Relaxed structures from a DFT study of interstitial C at the coincidence interface of C54 TiSi2(001) with two sheets of graphene

They can include metastable forms and reference structures, such as a clean host or a free molecule. Learned potentials proposed many of the starting structures, and made any amorphous part.

A periodic cell (1 C, 64 Si and 32 Ti atoms), relaxed in r2SCAN+rVV10:
97
Lattice="9.5415 0 0 4.7707 8.214 8.507 4.7707 -8.214 8.507" pbc="T T T"
Si 3.542 -0.697 2.043
Si 8.31 -0.713 2.048
Si 1.164 0.732 2.041
Si 5.926 0.762 2.06
Si 4.725 -2.769 4.16
Si 9.504 -2.771 4.159
Si 2.35 -1.329 4.167
Si 7.123 -1.328 4.171
Ti 4.737 0 4.173
Ti 9.508 0.009 4.171
Si 7.119 1.328 4.191
Si 11.864 1.326 4.172
Si 9.506 2.776 4.173
Si 4.616 2.593 4.398
Si 3.564 -4.813 6.265
Si 8.294 -4.835 6.259
Si 5.903 -3.405 6.266
Si 10.714 -3.384 6.26
Ti 8.321 -2.058 6.28
Ti 3.546 -2.046 6.29
Si 5.931 -0.724 6.302
Si 10.702 -0.723 6.297
Si 3.54 0.712 6.308
Si 8.324 0.719 6.308
Ti 5.949 2.041 6.349
Ti 10.696 2.054 6.306
Si 8.311 3.381 6.292
Si 10.701 4.83 6.294
Si 13.059 3.428 6.371
Si 5.95 4.781 6.371
Si 11.961 -5.462 8.33
Ti 9.504 -4.107 8.32
Si 7.047 -2.755 8.33
Si 4.737 -6.882 8.423
Si 9.494 -6.881 8.42
Si 7.124 -5.432 8.41
Ti 4.733 -4.106 8.421
Si 11.883 -2.785 8.411
Si 4.729 -1.334 8.424
Si 9.514 -1.335 8.42
Ti 7.126 -0.009 8.435
Ti 11.889 -0.003 8.424
Si 9.507 1.319 8.43
Si 14.273 1.328 8.441
Si 7.13 2.779 8.45
Si 11.875 2.759 8.447
Ti 9.505 4.108 8.424
Si 11.88 5.434 8.449
Si 7.136 5.453 8.445
Si 4.735 6.884 8.441
Si 9.503 6.892 8.431
Ti 14.276 4.109 8.468
Si 10.763 -4.858 10.371
Si 8.244 -3.36 10.369
Si 13.075 -0.734 10.548
Ti 13.066 -6.15 10.553
Ti 8.342 -6.085 10.573
Si 5.926 -4.836 10.55
Si 13.082 -3.382 10.551
Ti 5.942 -2.07 10.552
Ti 10.667 -2.136 10.574
Si 8.313 -0.766 10.567
Si 5.929 0.711 10.556
Si 10.697 0.695 10.551
Ti 8.315 2.039 10.558
Ti 13.081 2.039 10.554
Si 5.932 3.382 10.56
Si 10.69 3.387 10.552
Si 8.32 4.823 10.552
Si 13.079 4.828 10.561
Ti 5.928 6.167 10.553
Ti 10.694 6.167 10.558
C 9.504 -4.107 11.739
Ti 7.18 -4.108 12.667
Ti 11.831 -4.105 12.668
Si 14.273 -2.778 12.68
Si 11.915 -1.327 12.68
Si 16.66 -1.33 12.699
Ti 9.501 0.003 12.68
Ti 14.272 -0.006 12.678
Si 7.114 1.327 12.678
Si 11.888 1.329 12.673
Si 9.512 2.767 12.667
Si 14.276 2.769 12.666
Ti 7.125 4.106 12.665
Ti 11.884 4.112 12.665
Si 9.621 -2.593 12.904
Ti 13.084 -2.059 14.813
Si 10.698 -0.713 14.814
Si 15.457 -0.721 14.815
Si 8.307 0.721 14.81
Si 13.077 0.721 14.805
Ti 10.692 2.039 14.796
Ti 15.458 2.051 14.787
Ti 17.831 -2.049 14.857
Ti 11.891 0.004 16.93
Ti 16.654 0.011 16.941

A periodic cell (1 C, 64 Si and 32 Ti atoms), relaxed in r2SCAN+rVV10:
97
Lattice="9.5415 0 0 4.7707 8.214 8.507 4.7707 -8.214 8.507" pbc="T T T"
Si 3.567 -0.773 2.117
Si 8.321 -0.78 2.123
Si 5.948 0.647 2.133
Si 10.712 0.665 2.123
Ti 3.55 2.001 2.132
Ti 8.324 1.98 2.133
Si 9.51 -2.861 4.135
Si 4.738 -2.836 4.235
Si 11.909 -1.376 4.226
Ti 9.521 -0.059 4.24
Si 7.144 -1.405 4.256
Ti 4.75 -0.063 4.255
Si 7.134 1.264 4.255
Si 11.903 1.275 4.25
Si 4.732 2.712 4.27
Si 9.507 2.713 4.255
Ti 11.884 4.045 4.269
Ti 7.131 4.058 4.268
Si 8.116 -5.115 6.191
Si 10.895 -3.222 6.204
Ti 10.633 -6.1 6.381
Si 13.077 -4.873 6.367
Si 5.938 -3.457 6.368
Ti 8.38 -2.237 6.38
Ti 13.114 -2.098 6.381
Si 5.955 -0.793 6.378
Si 10.703 -0.753 6.385
Si 8.325 0.638 6.373
Si 13.101 0.66 6.377
Ti 5.939 1.979 6.372
Ti 10.701 1.989 6.369
Si 8.321 3.324 6.372
Si 13.083 3.334 6.371
Si 5.932 4.762 6.372
Si 10.694 4.772 6.373
Ti 8.312 6.103 6.37
Ti 13.074 6.113 6.373
C 9.504 -4.171 6.768
Si 9.516 -6.989 8.531
Si 14.265 -6.961 8.512
Si 7.06 -5.532 8.539
Si 11.905 -5.515 8.541
Ti 14.279 -4.163 8.51
Si 7.111 -2.815 8.54
Si 11.954 -2.799 8.537
Si 14.291 -1.371 8.512
Si 9.498 -1.343 8.531
Ti 7.125 -0.045 8.505
Ti 11.898 -0.036 8.507
Si 9.5 1.281 8.497
Si 14.287 1.284 8.491
Si 7.129 2.713 8.484
Si 11.891 2.722 8.481
Ti 9.507 4.052 8.485
Ti 14.278 4.052 8.467
Si 7.122 5.376 8.48
Si 11.883 5.384 8.483
Si 9.513 6.818 8.499
Si 14.267 6.815 8.492
Ti 7.116 8.137 8.508
Ti 11.89 8.148 8.506
Ti 9.511 -4.161 8.66
Si 15.461 -4.873 10.647
Si 13.097 -3.458 10.647
Ti 10.694 -2.123 10.639
Ti 15.461 -2.102 10.641
Si 8.298 -0.763 10.638
Si 13.074 -0.783 10.628
Si 10.677 0.656 10.623
Si 15.463 0.663 10.63
Ti 8.299 1.998 10.623
Ti 13.064 1.976 10.585
Si 5.931 3.346 10.566
Si 10.686 3.314 10.594
Si 8.327 4.78 10.596
Si 13.085 4.751 10.567
Ti 5.949 6.116 10.587
Ti 10.714 6.093 10.623
Si 10.742 -4.937 10.701
Si 8.273 -3.396 10.703
Si 14.275 2.745 12.638
Ti 14.263 -0.053 12.746
Si 11.873 1.26 12.73
Si 9.502 2.722 12.742
Ti 7.14 4.043 12.679
Ti 11.872 4.06 12.675
Si 9.512 -2.828 12.776
Si 14.278 -2.829 12.762
Si 11.882 -1.39 12.758
Si 16.651 -1.381 12.763
Ti 9.493 -0.048 12.762
Si 16.641 1.29 12.763
Si 10.684 -0.778 14.882
Si 15.46 -0.754 14.878
Si 13.081 0.635 14.894
Si 17.831 0.676 14.886
Ti 10.67 1.977 14.887

A periodic cell (1 C, 64 Si and 32 Ti atoms), relaxed in r2SCAN+rVV10:
97
Lattice="9.5415 0 0 4.7707 8.214 8.507 4.7707 -8.214 8.507" pbc="T T T"
C 10.572 0.169 1.991
Ti 6.382 -1.322 2.344
Si 8.582 0.186 2.344
Si 6.316 1.514 2.329
Si 1.557 1.911 2.33
Ti 1.682 -1.592 2.393
Si 4.032 -0.025 2.361
Ti 9.996 0.709 4.355
Ti 2.797 -3.403 4.48
Ti 7.552 -3.388 4.482
Si 5.189 -2.056 4.479
Si 9.927 -2.09 4.499
Si 2.821 -0.638 4.483
Si 7.584 -0.632 4.482
Ti 5.2 0.728 4.476
Si 2.801 2.011 4.479
Si 7.56 2.075 4.457
Si 5.168 3.509 4.482
Si 9.949 3.51 4.469
Ti 6.352 -5.429 6.607
Ti 11.111 -5.434 6.6
Si 3.975 -4.093 6.601
Si 8.733 -4.106 6.611
Si 6.376 -2.651 6.602
Si 11.132 -2.658 6.606
Ti 3.985 -1.325 6.604
Ti 8.759 -1.33 6.605
Si 6.377 0.016 6.6
Si 11.137 0.007 6.575
Si 8.773 1.444 6.553
Si 3.996 1.451 6.599
Ti 6.377 2.779 6.594
Ti 11.145 2.786 6.592
Si 3.994 4.116 6.61
Si 8.759 4.109 6.588
Si 6.365 5.564 6.598
Si 11.135 5.558 6.591
Ti 12.284 -7.454 8.704
Si 9.897 -6.136 8.722
Si 5.041 -5.983 8.675
Si 7.512 -4.671 8.732
Si 12.277 -4.648 8.709
Ti 9.914 -3.353 8.73
Ti 5.14 -3.288 8.711
Si 7.548 -2.007 8.733
Si 12.3 -2.007 8.726
Si 5.164 -0.568 8.724
Si 9.946 -0.581 8.721
Ti 7.567 0.736 8.713
Ti 12.326 0.751 8.72
Si 5.183 2.081 8.728
Si 9.946 2.06 8.711
Si 7.582 3.499 8.719
Si 12.335 3.504 8.727
Ti 9.959 4.824 8.712
Si 7.604 6.122 8.709
Si 12.31 6.155 8.726
Si 9.93 7.602 8.729
Ti 7.472 -7.485 8.841
Ti 5.185 4.857 8.752
Si 5.173 7.579 8.787
Ti 13.474 -5.312 10.842
Si 6.332 -3.885 10.84
Ti 8.727 -5.41 10.854
Si 11.105 -4.059 10.856
Si 8.741 -2.623 10.864
Si 13.494 -2.588 10.853
Ti 6.354 -1.271 10.855
Ti 11.118 -1.303 10.861
Si 8.748 0.016 10.858
Si 13.505 0.028 10.857
Si 6.361 1.428 10.855
Si 11.132 1.453 10.859
Ti 8.755 2.756 10.854
Ti 13.518 2.767 10.858
Si 6.374 3.975 10.858
Si 11.142 4.094 10.853
Si 8.831 5.491 10.864
Si 13.499 5.51 10.869
Ti 7.558 -3.378 12.989
Ti 12.327 -3.37 12.978
Si 9.932 -2.044 12.993
Si 14.712 -2.026 12.975
Si 7.554 -0.606 12.995
Si 12.318 -0.599 12.993
Ti 9.941 0.73 13
Ti 14.698 0.728 12.996
Si 7.546 2.058 12.982
Si 12.318 2.056 12.99
Si 9.941 3.496 12.982
Si 14.69 3.493 12.992
Ti 8.748 -1.313 15.132
Ti 13.517 -1.332 15.106
Si 15.884 0.01 15.107
Si 8.728 1.442 15.096
Si 13.48 1.436 15.138
Si 11.137 0.008 15.155

A periodic cell (64 Si and 32 Ti atoms), relaxed in r2SCAN+rVV10:
96
Lattice="9.5415 0 0 4.7707 8.214 8.507 4.7707 -8.214 8.507" pbc="T T T"
Ti 1.588 -1.317 2.347
Ti 6.358 -1.317 2.347
Si 3.974 0.019 2.348
Si 8.745 0.019 2.348
Si 1.587 1.459 2.349
Si 6.358 1.459 2.349
Ti 2.781 -3.365 4.476
Ti 7.551 -3.365 4.476
Si 5.166 -2.034 4.474
Si 9.937 -2.034 4.474
Si 2.779 -0.594 4.475
Si 7.55 -0.594 4.475
Ti 5.166 0.742 4.476
Ti 9.937 0.742 4.476
Si 2.781 2.073 4.474
Si 7.552 2.073 4.474
Si 5.165 3.513 4.475
Si 9.936 3.513 4.475
Ti 6.358 -5.424 6.6
Ti 11.129 -5.424 6.6
Si 3.974 -4.088 6.601
Si 8.745 -4.088 6.601
Si 6.358 -2.648 6.602
Si 11.129 -2.648 6.602
Ti 3.973 -1.317 6.6
Ti 8.744 -1.317 6.6
Si 6.36 0.019 6.601
Si 11.13 0.019 6.601
Si 3.973 1.459 6.602
Si 8.743 1.459 6.602
Ti 6.358 2.79 6.6
Ti 11.129 2.79 6.6
Si 3.974 4.126 6.601
Si 8.745 4.126 6.601
Si 6.358 5.566 6.602
Si 11.129 5.566 6.602
Ti 7.552 -7.472 8.73
Ti 12.322 -7.472 8.73
Si 5.166 -6.141 8.728
Si 9.937 -6.141 8.728
Si 7.55 -4.701 8.729
Si 12.321 -4.701 8.729
Ti 5.166 -3.365 8.73
Ti 9.937 -3.365 8.73
Si 7.552 -2.034 8.728
Si 12.322 -2.034 8.728
Si 5.165 -0.594 8.729
Si 9.935 -0.594 8.729
Ti 7.551 0.742 8.73
Ti 12.322 0.742 8.73
Si 5.166 2.073 8.728
Si 9.937 2.073 8.728
Si 7.55 3.513 8.729
Si 12.321 3.513 8.729
Ti 5.166 4.849 8.73
Ti 9.937 4.849 8.73
Si 7.552 6.18 8.728
Si 12.322 6.18 8.728
Si 5.165 7.62 8.729
Si 9.936 7.62 8.729
Ti 8.744 -5.424 10.854
Ti 13.514 -5.424 10.854
Si 6.36 -4.088 10.855
Si 11.13 -4.088 10.855
Si 8.743 -2.648 10.856
Si 13.514 -2.648 10.856
Ti 6.358 -1.317 10.854
Ti 11.129 -1.317 10.854
Si 8.745 0.019 10.855
Si 13.516 0.019 10.855
Si 6.358 1.459 10.856
Si 11.129 1.459 10.856
Ti 8.744 2.79 10.854
Ti 13.514 2.79 10.854
Si 6.359 4.126 10.855
Si 11.13 4.126 10.855
Si 8.743 5.566 10.856
Si 13.514 5.566 10.856
Ti 7.551 -3.365 12.983
Ti 12.322 -3.365 12.983
Si 9.937 -2.034 12.981
Si 14.708 -2.034 12.981
Si 7.55 -0.594 12.982
Si 12.321 -0.594 12.982
Ti 9.937 0.742 12.983
Ti 14.708 0.742 12.983
Si 7.552 2.073 12.981
Si 12.323 2.073 12.981
Si 9.936 3.513 12.982
Si 14.706 3.513 12.982
Ti 8.744 -1.317 15.107
Ti 13.514 -1.317 15.107
Si 11.13 0.019 15.108
Si 15.901 0.019 15.108
Si 8.743 1.459 15.109
Si 13.514 1.459 15.109

A periodic cell (1 C, 64 Si and 32 Ti atoms), relaxed in r2SCAN+rVV10:
97
Lattice="9.5415 0 0 4.7707 8.214 8.507 4.7707 -8.214 8.507" pbc="T T T"
Si 3.555 -0.714 2.132
Si 8.346 -0.706 2.139
Si 1.196 0.719 2.133
Si 5.894 0.763 2.231
Si 4.783 -2.803 4.229
Si 9.554 -2.8 4.226
Si 7.161 -1.359 4.246
Si 11.916 -1.371 4.237
Si 2.405 1.295 4.25
Si 9.565 2.743 4.241
Ti 2.421 4.064 4.218
Ti 7.198 4.062 4.223
Ti 4.765 -0.046 4.272
Ti 9.552 -0.019 4.254
Si 7.178 1.298 4.269
Si 4.806 2.723 4.25
Ti 3.705 5.904 6.205
Si 10.733 4.737 6.306
Si 8.353 -4.854 6.364
Si 3.596 -4.833 6.363
Si 5.976 -3.421 6.355
Si 10.747 -3.409 6.352
Ti 3.593 -2.081 6.353
Ti 8.366 -2.084 6.358
Si 5.986 -0.749 6.376
Si 10.75 -0.744 6.37
Si 3.593 0.674 6.382
Si 8.368 0.685 6.381
Ti 5.985 2.006 6.379
Ti 10.75 2.005 6.365
Si 3.596 3.251 6.361
Si 8.379 3.344 6.368
Si 6.065 4.752 6.362
Ti 8.408 6.135 6.365
C 12.533 7.158 7.437
Si 4.799 6.842 8.42
Si 4.795 -6.83 8.549
Si 9.465 -6.843 8.495
Si 7.15 -5.435 8.489
Si 11.933 -5.341 8.496
Ti 4.78 -4.097 8.491
Ti 9.544 -4.097 8.477
Si 7.161 -2.776 8.476
Si 11.936 -2.765 8.474
Si 4.779 -1.347 8.486
Si 9.543 -1.342 8.481
Ti 7.164 -0.007 8.499
Ti 11.936 -0.01 8.503
Si 4.783 1.318 8.504
Si 9.554 1.33 8.502
Si 11.934 2.741 8.493
Si 7.176 2.763 8.493
Ti 4.782 4.098 8.475
Ti 9.572 4.126 8.484
Si 7.185 5.421 8.489
Si 11.931 5.363 8.466
Si 9.495 6.911 8.541
Ti 11.825 -7.996 8.652
Ti 8.332 -6.153 10.634
Ti 13.109 -6.154 10.638
Si 5.964 -4.834 10.616
Si 10.723 -4.814 10.607
Si 8.352 -3.388 10.588
Si 13.124 -3.385 10.607
Ti 5.978 -2.071 10.603
Ti 10.764 -2.045 10.584
Si 8.369 -0.732 10.611
Si 13.154 -0.719 10.62
Si 5.975 0.709 10.63
Si 10.746 0.712 10.628
Ti 8.36 2.035 10.624
Ti 13.13 2.041 10.623
Si 5.976 3.369 10.61
Si 10.743 3.374 10.616
Si 8.355 4.817 10.617
Si 13.126 4.833 10.61
Ti 5.949 6.152 10.591
Ti 10.734 6.158 10.622
Si 9.636 -2.854 12.625
Si 14.333 -2.809 12.723
Si 7.183 -1.384 12.72
Si 11.974 -1.376 12.725
Ti 9.565 -0.034 12.744
Si 11.945 1.306 12.746
Si 9.557 2.749 12.747
Ti 7.169 4.083 12.74
Ti 11.94 4.088 12.739
Ti 14.351 -0.029 12.773
Si 7.174 1.293 12.752
Si 14.324 2.755 12.754
Si 10.804 -0.787 14.823
Si 15.503 -0.717 14.945
Si 13.116 0.702 14.875
Si 8.367 0.76 14.898
Ti 10.729 1.998 14.879
Ti 15.519 2.024 14.889
Ti 11.892 -0.011 16.999

A periodic cell (49 C, 42 Si and 21 Ti atoms), relaxed in r2SCAN+rVV10 with the first 33 atoms held:
112
Lattice="7.103 4.1253 0 -7.1453 4.1253 0 0.7723 -0.3913 22.6461" pbc="T T T"
C 6.3 3.184 16.144
C 0.373 1.12 16.191
C 2.747 1.121 16.25
C -0.817 1.809 16.179
C 1.558 1.809 16.234
C 3.932 1.809 16.219
C -0.826 3.184 16.191
C 1.55 3.184 16.238
C 3.924 3.184 16.204
C -2.015 3.872 16.206
C 0.36 3.873 16.208
C 2.735 3.872 16.236
C 5.109 3.873 16.162
C 7.485 3.872 16.178
C -2.023 5.246 16.186
C 0.351 5.247 16.192
C 5.1 5.247 16.18
C -0.837 5.934 16.155
C 1.536 5.935 16.239
C 3.912 5.934 16.238
C 1.527 7.309 16.238
C -3.199 3.184 16.254
C -4.39 3.873 16.267
C 2.726 5.246 16.253
Ti 2.7 6.632 19.547
Si 2.602 1.173 19.602
Ti 0.351 2.51 19.553
Ti 5.094 2.506 19.554
Si -1.908 3.836 19.601
Si 2.838 3.839 19.601
Si 7.571 3.85 19.591
Si 0.211 5.307 19.597
Si 4.976 5.291 19.595
Ti 0.769 0.829 1.179
Si -1.576 2.211 1.188
Si 3.178 2.212 1.185
Si -4.035 3.571 1.178
Si 0.718 3.574 1.19
Si 5.477 3.567 1.186
Ti -1.625 4.954 1.186
Ti 3.124 4.955 1.18
Si 0.776 6.34 1.184
Si -0.446 1.504 3.307
Ti -2.804 2.89 3.299
Ti 1.949 2.894 3.309
Si -5.146 4.294 3.296
Si -0.404 4.287 3.315
Si 4.347 4.271 3.291
Si -2.858 5.608 3.308
Si 1.897 5.624 3.293
Ti -0.45 7.012 3.316
Si 1.929 1.498 5.433
Ti -0.437 2.893 5.435
Ti 4.334 2.889 5.418
Si -2.762 4.282 5.441
Si 1.95 4.307 5.439
Si 6.694 4.293 5.439
Si 4.31 5.588 5.401
Ti 1.918 7.013 5.402
Si -0.478 5.621 5.474
Si -3.852 2.328 7.429
Si 0.76 2.261 7.55
Si 3.071 3.451 7.483
Si 0.778 7.791 7.495
Si -1.621 3.495 7.625
Ti -4.004 4.926 7.64
Ti 5.499 4.912 7.648
Ti 0.748 4.988 7.644
Si -1.692 6.269 7.562
Si 3.195 5.037 9.365
Si -0.237 6.902 9.432
Si 0.729 3.494 9.644
Ti 0.949 0.963 9.682
Si -4.552 3.191 9.654
Ti -1.857 4.883 9.716
Si -1.421 2.271 9.833
Si 3.199 2.53 9.762
C -3.966 4.866 9.936
Ti 5.104 4.016 10.754
C -1.995 6.598 12.681
C -0.803 7.289 12.745
C 3.954 3.166 12.787
C -0.796 4.534 12.825
C 6.331 4.54 12.816
C -1.99 5.215 12.756
C 0.418 1.106 12.927
C 2.771 2.473 12.934
C -3.168 4.538 12.947
C 3.948 4.542 12.879
C 0.392 5.229 12.859
C 5.137 5.233 12.881
C 0.389 6.599 12.85
C -1.974 2.485 12.979
C 0.403 2.477 12.984
C -3.16 3.169 13.034
C -0.789 3.167 12.954
C 1.588 3.164 12.984
C -5.544 4.54 13
C 1.577 4.542 12.955
C -4.359 5.23 12.998
C 2.757 5.233 12.983
C 2.753 6.602 13.043
C 1.563 7.287 12.992
Si 1.554 1.838 21.71
Si -0.861 3.168 21.71
Si 3.886 3.167 21.71
Ti -3.228 4.565 21.661
Ti 1.521 4.565 21.662
Ti 6.272 4.564 21.673
Si -0.846 5.958 21.709
Si 3.906 5.958 21.701
Si 1.491 7.298 21.7

A periodic cell (49 C, 42 Si and 21 Ti atoms), relaxed in r2SCAN+rVV10 with the first 33 atoms held:
112
Lattice="7.103 4.1253 0 -7.1453 4.1253 0 0.7723 -0.3913 22.6461" pbc="T T T"
C 6.3 3.184 16.144
C 0.373 1.12 16.191
C 2.747 1.121 16.25
C -0.817 1.809 16.179
C 1.558 1.809 16.234
C 3.932 1.809 16.219
C -0.826 3.184 16.191
C 1.55 3.184 16.238
C 3.924 3.184 16.204
C -2.015 3.872 16.206
C 0.36 3.873 16.208
C 2.735 3.872 16.236
C 5.109 3.873 16.162
C 7.485 3.872 16.178
C -2.023 5.246 16.186
C 0.351 5.247 16.192
C 5.1 5.247 16.18
C -0.837 5.934 16.155
C 1.536 5.935 16.239
C 3.912 5.934 16.238
C 1.527 7.309 16.238
C -3.199 3.184 16.254
C -4.39 3.873 16.267
C 2.726 5.246 16.253
Ti 2.7 6.632 19.547
Si 2.602 1.173 19.602
Ti 0.351 2.51 19.553
Ti 5.094 2.506 19.554
Si -1.908 3.836 19.601
Si 2.838 3.839 19.601
Si 7.571 3.85 19.591
Si 0.211 5.307 19.597
Si 4.976 5.291 19.595
Ti 0.764 0.835 1.181
Si -1.578 2.215 1.189
Si 3.172 2.213 1.185
Si -4.032 3.576 1.179
Si 0.713 3.582 1.184
Si 5.465 3.574 1.19
Ti -1.631 4.959 1.188
Ti 3.123 4.957 1.183
Si 0.772 6.345 1.181
Si -0.456 1.503 3.311
Ti -2.809 2.886 3.301
Ti 1.941 2.899 3.295
Si -5.156 4.293 3.29
Si -0.413 4.284 3.307
Si 4.346 4.281 3.312
Si -2.855 5.63 3.319
Si 1.895 5.628 3.287
Ti -0.454 7.023 3.312
Si 1.915 1.504 5.41
Ti -0.424 2.894 5.431
Si -2.762 4.275 5.424
Si 1.96 4.327 5.409
Si -0.476 5.625 5.439
Ti 1.915 7.028 5.385
Ti 4.324 2.894 5.457
Si 6.684 4.297 5.453
Si 4.284 5.592 5.454
Si -3.953 2.336 7.469
Si -6.308 3.705 7.475
Ti -3.99 4.937 7.55
Si 0.8 2.265 7.556
Si -1.653 3.451 7.602
Si 3.071 3.523 7.578
Ti 0.736 4.979 7.577
Si -1.646 6.215 7.55
Ti 5.459 4.851 7.696
C 3.85 4.034 9.25
Si -0.078 6.804 9.374
Si 2.487 5.321 9.458
Ti 0.931 0.927 9.722
Si 3.354 2.172 9.73
Si -4.008 3.54 9.738
Si 0.672 3.492 9.658
Si -1.44 2.275 9.776
Ti -1.669 4.846 9.756
Ti 5.242 3.77 10.714
C 6.597 4.374 12.733
C -1.726 5.049 12.733
C -1.731 6.432 12.683
C -0.538 7.12 12.738
C 0.683 0.941 12.841
C 4.218 2.999 12.826
C -0.531 4.369 12.812
C 5.397 5.066 12.811
C -1.712 2.318 12.894
C 0.667 2.312 12.927
C -0.525 2.999 12.891
C -2.908 4.372 12.912
C 4.212 4.374 12.906
C 0.655 5.062 12.898
C 0.65 6.433 12.872
C 3.036 2.307 12.976
C -2.898 3.001 12.994
C 1.851 2.998 13.019
C -5.281 4.374 12.961
C 1.839 4.374 13.018
C -4.096 5.065 12.993
C 3.023 5.065 13.032
C 1.826 7.123 12.996
C 3.017 6.437 13.056
Si 1.551 1.84 21.709
Si -0.861 3.171 21.711
Si 3.888 3.171 21.708
Ti -3.227 4.567 21.663
Ti 1.522 4.57 21.662
Ti 6.272 4.567 21.672
Si -0.843 5.963 21.711
Si 3.907 5.962 21.702
Si 1.49 7.301 21.701

A periodic cell (49 C, 42 Si and 21 Ti atoms), relaxed in r2SCAN+rVV10 with the first 33 atoms held:
112
Lattice="7.103 4.1253 0 -7.1453 4.1253 0 0.7723 -0.3913 22.6461" pbc="T T T"
C 6.3 3.184 16.144
C 0.373 1.12 16.191
C 2.747 1.121 16.25
C -0.817 1.809 16.179
C 1.558 1.809 16.234
C 3.932 1.809 16.219
C -0.826 3.184 16.191
C 1.55 3.184 16.238
C 3.924 3.184 16.204
C -2.015 3.872 16.206
C 0.36 3.873 16.208
C 2.735 3.872 16.236
C 5.109 3.873 16.162
C 7.485 3.872 16.178
C -2.023 5.246 16.186
C 0.351 5.247 16.192
C 5.1 5.247 16.18
C -0.837 5.934 16.155
C 1.536 5.935 16.239
C 3.912 5.934 16.238
C 1.527 7.309 16.238
C -3.199 3.184 16.254
C -4.39 3.873 16.267
C 2.726 5.246 16.253
Ti 2.7 6.632 19.547
Si 2.602 1.173 19.602
Ti 0.351 2.51 19.553
Ti 5.094 2.506 19.554
Si -1.908 3.836 19.601
Si 2.838 3.839 19.601
Si 7.571 3.85 19.591
Si 0.211 5.307 19.597
Si 4.976 5.291 19.595
Ti 0.77 0.835 1.178
Si -1.575 2.215 1.186
Si 3.174 2.216 1.186
Si -4.032 3.578 1.18
Si 0.713 3.582 1.186
Si 5.474 3.578 1.19
Ti -1.627 4.96 1.19
Ti 3.124 4.961 1.186
Si 0.779 6.344 1.183
Si -0.452 1.5 3.297
Ti -2.804 2.898 3.294
Ti 1.941 2.902 3.302
Si -5.15 4.294 3.299
Si -0.402 4.302 3.319
Si 4.343 4.276 3.307
Si -2.853 5.634 3.314
Si 1.896 5.631 3.305
Ti -0.448 7.015 3.312
Si 1.913 1.514 5.409
Ti -0.437 2.888 5.414
Si -2.753 4.295 5.424
Si 1.944 4.307 5.449
Si 6.707 4.29 5.424
Si 4.277 5.613 5.401
Ti 1.919 7.024 5.425
Ti 4.336 2.898 5.453
Si -0.479 5.626 5.489
Si 0.732 2.215 7.545
Si -3.88 2.371 7.488
Si 3.049 3.484 7.543
Ti 5.464 4.939 7.548
Ti -4.012 4.97 7.537
Si 0.724 7.738 7.536
Si -1.631 3.505 7.573
Ti 0.744 4.954 7.67
Si -1.65 6.375 7.678
Si 3.387 5.064 9.351
Si 0.06 6.747 9.632
Ti 0.865 0.852 9.697
Si -1.435 2.157 9.716
Si 3.26 2.185 9.696
Si 0.813 3.313 9.739
Si -4.101 3.588 9.701
Ti -1.687 4.828 9.746
C 0.405 5.012 9.864
Ti 5.164 3.833 10.68
C 6.376 4.441 12.717
C -1.946 6.498 12.723
C 0.464 1.009 12.815
C 4.002 3.068 12.795
C -1.938 5.119 12.823
C 5.179 5.136 12.78
C -0.756 7.187 12.76
C -1.929 2.385 12.9
C 0.45 2.378 12.937
C 2.818 2.377 12.932
C -0.743 3.067 12.943
C -5.498 4.442 12.913
C -3.124 4.439 12.924
C -0.749 4.439 12.936
C 3.992 4.444 12.85
C -4.314 5.132 12.943
C 0.431 6.5 12.927
C -3.116 3.067 12.981
C 1.634 3.065 13.013
C 0.436 5.131 13.01
C 2.804 5.132 13.014
C 2.799 6.503 13.032
C 1.61 7.189 12.983
C 1.624 4.443 13.059
Si 1.554 1.844 21.71
Si -0.86 3.172 21.711
Si 3.888 3.173 21.71
Ti -3.227 4.57 21.662
Ti 1.523 4.57 21.66
Ti 6.273 4.568 21.672
Si -0.843 5.964 21.711
Si 3.908 5.962 21.702
Si 1.491 7.301 21.701
